Relaxed structures: P-3m1 CaO2H2(0001) on Fm-3m SrF2(111)

4 cells of CaO2H2(0001) on 3 of SrF2(111), with [2-1-10] along [1-21]; the film is strained by −1.0% and −1.0% in the plane and +0.8% along its normal. The learned potential PET-MAD placed the film on the substrate, for up to three pairs of terminations. DFT then relaxed up to 6 Å on each side of the interface, with the rest of the substrate held and the rest of the film rigid, and the same atoms of each slab alone.

The interface (16 Ca, 36 F, 32 H, 32 O and 18 Sr atoms), relaxed in r2SCAN+rVV10:
134
Lattice="0 7.0715 0 -6.1241 -3.5358 0 0 0 51.2" pbc="T T F"
F -6.12 -3.534 6.524
F -4.078 0.002 6.524
F -2.037 3.538 6.524
Sr -6.122 1.178 7.339
Sr -2.039 1.178 7.339
Sr -4.081 4.714 7.339
F -6.12 -1.179 8.178
F -4.079 2.357 8.178
F -2.038 5.893 8.178
F -4.081 -2.356 9.816
F -6.123 1.18 9.816
F -2.04 1.18 9.816
Sr -2.043 -1.178 10.655
Sr -4.085 2.357 10.655
Sr -0.002 2.357 10.655
F -4.083 0 11.492
F 0 0 11.492
F -2.041 3.536 11.492
F -2.041 -1.179 13.159
F -4.083 2.357 13.159
F 0 2.357 13.159
Sr -4.083 0 13.992
Sr 0 0 13.992
Sr -2.041 3.536 13.992
F -4.083 -2.357 14.825
F -2.041 1.179 14.825
F 0 4.714 14.825
F -4.083 0 16.492
F 0 0 16.492
F -2.041 3.536 16.492
Sr -4.083 -2.357 17.326
Sr -2.041 1.179 17.326
Sr 0 4.714 17.326
F -2.041 -1.179 18.159
F -4.083 2.357 18.159
F 0 2.357 18.159
F -4.083 -2.357 19.826
F -2.041 1.179 19.826
F 0 4.714 19.826
Sr -2.042 -1.179 20.666
Sr -4.084 2.357 20.657
Sr -0.001 2.356 20.658
F -6.121 -3.534 21.496
F -4.09 0.002 21.494
F -2.042 3.529 21.494
F -2.045 -1.181 23.129
F -4.088 2.356 23.136
F -0.003 2.353 23.141
Sr -4.103 0.007 23.971
Sr -6.112 3.541 23.981
Sr -2.048 3.514 23.973
F -4.029 -2.326 24.671
F -2.047 1.112 24.661
F -0.06 4.741 24.663
H -2.077 -1.196 26.041
H -4.729 -2.678 26.172
H -5.548 0.774 26.169
H -2.019 1.872 26.171
O -5.211 -2.998 26.951
O -5.05 0.518 26.961
O -2.055 2.432 26.963
O -2.065 5.878 27
Ca -0.023 2.341 28.145
Ca -3.098 4.101 28.147
Ca -0.009 5.871 28.141
Ca -3.085 0.588 28.151
O -4.099 -1.184 29.295
O -1.035 0.559 29.293
O -4.108 2.342 29.311
O -1.058 4.112 29.292
H -4.101 -1.199 30.259
H -1.046 0.56 30.257
H -4.112 2.342 30.275
H -1.048 4.118 30.256
H -5.144 -2.97 30.811
H -5.128 0.563 30.811
H -2.072 2.345 30.811
H -2.074 5.872 30.811
O -5.136 0.57 31.774
O -2.074 2.337 31.774
O -5.136 4.105 31.774
O -2.074 5.873 31.774
Ca -3.094 0.57 32.938
Ca -0.032 2.338 32.938
Ca -3.094 4.106 32.938
Ca -0.032 5.873 32.938
O -4.115 -1.2 34.101
O -1.053 0.568 34.101
O -4.115 2.336 34.101
O -1.053 4.104 34.101
H -4.114 -1.2 35.068
H -1.052 0.568 35.068
H -4.114 2.336 35.068
H -1.052 4.104 35.068
H -5.136 -2.965 35.572
H -2.074 -1.198 35.572
H -5.136 0.57 35.572
H -2.074 2.338 35.572
O -5.136 0.57 36.539
O -2.074 2.337 36.539
O -5.136 4.105 36.539
O -2.074 5.873 36.539
Ca -3.094 0.57 37.703
Ca -0.032 2.338 37.703
Ca -3.094 4.106 37.703
Ca -0.032 5.873 37.703
O -4.115 -1.2 38.866
O -1.053 0.568 38.866
O -4.115 2.336 38.866
O -1.053 4.104 38.866
H -4.115 -1.199 39.827
H -1.054 0.569 39.827
H -4.115 2.337 39.827
H -1.054 4.104 39.827
H -5.14 -2.968 40.409
H -2.078 -1.2 40.409
H -5.14 0.568 40.409
H -2.078 2.336 40.409
O -5.137 -2.966 41.37
O -2.075 -1.198 41.37
O -5.137 0.57 41.37
O -2.075 2.338 41.37
Ca -3.095 0.57 42.536
Ca -0.033 2.338 42.536
Ca -3.095 4.106 42.536
Ca -0.033 5.874 42.536
O -4.117 -1.2 43.682
O -1.055 0.568 43.682
O -4.117 2.336 43.682
O -1.055 4.104 43.682
H -4.109 -1.198 44.64
H -1.047 0.569 44.64
H -4.109 2.337 44.64
H -1.047 4.105 44.64

The strained slab of P-3m1 CaO2H2(0001) alone (16 Ca, 32 H and 32 O atoms), relaxed in r2SCAN+rVV10:
80
Lattice="0 7.0715 0 -6.1241 -3.5358 0 0 0 32" pbc="T T F"
H -5.136 0.557 6.692
H -2.069 2.325 6.692
H -5.136 4.099 6.692
H -2.073 5.866 6.691
O -2.079 -1.2 7.649
O -5.141 -2.968 7.65
O -5.14 0.567 7.651
O -2.077 2.335 7.651
Ca -3.099 0.567 8.8
Ca -0.037 2.335 8.802
Ca -3.099 4.103 8.799
Ca -0.037 5.871 8.799
O -4.119 -1.201 9.959
O -1.058 0.567 9.96
O -4.12 2.336 9.958
O -1.058 4.104 9.959
H -4.117 -1.207 10.923
H -1.058 0.56 10.923
H -4.119 2.332 10.921
H -1.057 4.1 10.922
H -5.146 0.562 11.491
H -2.084 2.331 11.491
H -5.148 4.098 11.491
H -2.085 5.865 11.491
O -5.151 -2.969 12.454
O -2.089 -1.202 12.454
O -5.151 0.566 12.454
O -2.089 2.334 12.454
Ca -3.109 0.567 13.618
Ca -0.047 2.334 13.618
Ca -3.109 4.102 13.618
Ca -0.047 5.87 13.618
O -4.13 -1.203 14.782
O -1.068 0.565 14.782
O -4.13 2.333 14.782
O -1.068 4.101 14.782
H -4.129 -1.203 15.749
H -1.067 0.565 15.749
H -4.129 2.333 15.749
H -1.067 4.101 15.749
H -5.151 -2.969 16.252
H -2.089 -1.201 16.252
H -5.151 0.567 16.252
H -2.089 2.335 16.252
O -5.151 -2.969 17.219
O -2.089 -1.202 17.219
O -5.151 0.566 17.219
O -2.089 2.334 17.219
Ca -3.109 0.567 18.383
Ca -0.047 2.334 18.383
Ca -3.109 4.102 18.383
Ca -0.047 5.87 18.383
O -4.13 -1.203 19.546
O -1.068 0.565 19.546
O -4.13 2.333 19.546
O -1.068 4.101 19.546
H -4.131 -1.202 20.508
H -1.069 0.566 20.508
H -4.131 2.334 20.508
H -1.069 4.101 20.508
H -5.155 -2.971 21.089
H -2.093 -1.203 21.089
H -5.155 0.565 21.089
H -2.093 2.333 21.089
O -5.152 -2.969 22.05
O -2.09 -1.201 22.05
O -5.152 0.567 22.05
O -2.09 2.335 22.05
Ca -3.11 0.567 23.216
Ca -0.048 2.335 23.216
Ca -3.11 4.103 23.216
Ca -0.048 5.87 23.216
O -4.133 -1.203 24.362
O -1.071 0.565 24.362
O -4.133 2.333 24.362
O -1.071 4.1 24.362
H -4.124 -1.202 25.32
H -1.062 0.566 25.32
H -4.124 2.334 25.32
H -1.062 4.102 25.32
